Relaxed crystal structures

Fe3IrP8 (P2/m), relaxed in r2SCAN:
{"group": "P2/m", "cell": {"a": 4.956, "b": 2.823, "c": 11.378, "beta": 89.99}, "sites": [["Fe", "1a", 0, 0, 0], ["Fe", "2n", 0.4971, 0.5, 0.7525], ["Ir", "1c", 0, 0, 0.5], ["P", "2m", 0.1739, 0, 0.6955], ["P", "2m", 0.1778, 0, 0.1818], ["P", "2n", 0.3263, 0.5, 0.9361], ["P", "2n", 0.3487, 0.5, 0.4279]]}

Fe4Co3Ir (Im-3m), relaxed in r2SCAN:
{"group": "Im-3m", "cell": {"a": 5.792}, "sites": [["Ir", "2a", 0, 0, 0], ["Co", "6b", 0, 0.5, 0.5], ["Fe", "8c", 0.25, 0.25, 0.25]]}

Fe3Co4Ir (Im-3m), relaxed in r2SCAN:
{"group": "Im-3m", "cell": {"a": 5.76}, "sites": [["Ir", "2a", 0, 0, 0], ["Fe", "6b", 0, 0.5, 0.5], ["Co", "8c", 0.25, 0.25, 0.25]]}

Fe2Co3IrSi2 (P-4m2), relaxed in r2SCAN:
{"group": "P-4m2", "cell": {"a": 4.041, "c": 5.734}, "sites": [["Ir", "1a", 0, 0, 0], ["Co", "1b", 0.5, 0.5, 0], ["Co", "1c", 0.5, 0.5, 0.5], ["Co", "1d", 0, 0, 0.5], ["Fe", "2g", 0, 0.5, 0.2669], ["Si", "2g", 0, 0.5, 0.7459]]}

Fe2Co5Ir (I4/mmm), relaxed in r2SCAN:
{"group": "I4/mmm", "cell": {"a": 5.736, "c": 5.764}, "sites": [["Ir", "2a", 0, 0, 0], ["Co", "2b", 0, 0, 0.5], ["Fe", "4c", 0, 0.5, 0], ["Co", "8f", 0.25, 0.25, 0.25]]}

Fe4Co2IrPt (P4/mmm), relaxed in r2SCAN:
{"group": "P4/mmm", "cell": {"a": 4.163, "c": 5.909}, "sites": [["Ir", "1a", 0, 0, 0], ["Pt", "1d", 0.5, 0.5, 0.5], ["Co", "1c", 0.5, 0.5, 0], ["Co", "1b", 0, 0, 0.5], ["Fe", "4i", 0, 0.5, 0.2461]]}

Fe4Co2IrPd (P4/mmm), relaxed in r2SCAN:
{"group": "P4/mmm", "cell": {"a": 4.179, "c": 5.824}, "sites": [["Ir", "1a", 0, 0, 0], ["Pd", "1d", 0.5, 0.5, 0.5], ["Co", "1c", 0.5, 0.5, 0], ["Co", "1b", 0, 0, 0.5], ["Fe", "4i", 0, 0.5, 0.248]]}

Fe4CoNi2Ir (P4/mmm), relaxed in r2SCAN:
{"group": "P4/mmm", "cell": {"a": 3.833, "c": 6.527}, "sites": [["Ir", "1a", 0, 0, 0], ["Co", "1d", 0.5, 0.5, 0.5], ["Ni", "1c", 0.5, 0.5, 0], ["Ni", "1b", 0, 0, 0.5], ["Fe", "4i", 0, 0.5, 0.2608]]}

Fe4CoNiIr2 (R-3m), relaxed in r2SCAN:
{"group": "R-3m", "cell": {"a": 4.154, "c": 20.37}, "sites": [["Co", "3a", 0, 0, 0], ["Ni", "3b", 0, 0, 0.5], ["Ir", "6c", 0, 0, 0.2486], ["Fe", "6c", 0, 0, 0.1238], ["Fe", "6c", 0, 0, 0.3741]]}

Fe4Co2NiIr (P4/mmm), relaxed in r2SCAN:
{"group": "P4/mmm", "cell": {"a": 4.103, "c": 5.733}, "sites": [["Ir", "1a", 0, 0, 0], ["Ni", "1d", 0.5, 0.5, 0.5], ["Co", "1c", 0.5, 0.5, 0], ["Co", "1b", 0, 0, 0.5], ["Fe", "4i", 0, 0.5, 0.2584]]}

Fe4Co2NiIr (P4/mmm), relaxed in r2SCAN:
{"group": "P4/mmm", "cell": {"a": 2.901, "c": 11.37}, "sites": [["Ir", "1a", 0, 0, 0], ["Ni", "1b", 0, 0, 0.5], ["Co", "2g", 0, 0, 0.2594], ["Fe", "2h", 0.5, 0.5, 0.1391], ["Fe", "2h", 0.5, 0.5, 0.3804]]}

Fe4Co2NiIr (P4mm), relaxed in r2SCAN:
{"group": "P4mm", "cell": {"a": 2.902, "c": 11.368}, "sites": [["Ir", "1a", 0, 0, 0], ["Co", "1a", 0, 0, 0.2593], ["Co", "1a", 0, 0, 0.5053], ["Ni", "1a", 0, 0, 0.7454], ["Fe", "1b", 0.5, 0.5, 0.1398], ["Fe", "1b", 0.5, 0.5, 0.3829], ["Fe", "1b", 0.5, 0.5, 0.6243], ["Fe", "1b", 0.5, 0.5, 0.8632]]}
